Relaxed crystal structures

GdIr2 (Fd-3m), relaxed in r2SCAN:
{"group": "Fd-3m", "origin": 2, "cell": {"a": 7.565}, "sites": [["Gd", "8a", 0.125, 0.125, 0.125], ["Ir", "16d", 0.5, 0.5, 0.5]]}

Fe5Ir3 (Cmmm), relaxed in r2SCAN:
{"group": "Cmmm", "cell": {"a": 5.947, "b": 8.428, "c": 4.215}, "sites": [["Fe", "2a", 0, 0, 0], ["Fe", "4e", 0.25, 0.25, 0], ["Fe", "4h", 0.2424, 0, 0.5], ["Ir", "2b", 0.5, 0, 0], ["Ir", "4j", 0, 0.251, 0.5]]}

MnIr5 (C2/m), relaxed in r2SCAN:
{"group": "C2/m", "cell": {"a": 4.694, "b": 8.12, "c": 4.692, "beta": 109.64}, "sites": [["Mn", "2a", 0, 0, 0], ["Ir", "4g", 0, 0.3336, 0], ["Ir", "2d", 0, 0.5, 0.5], ["Ir", "4h", 0, 0.1653, 0.5]]}
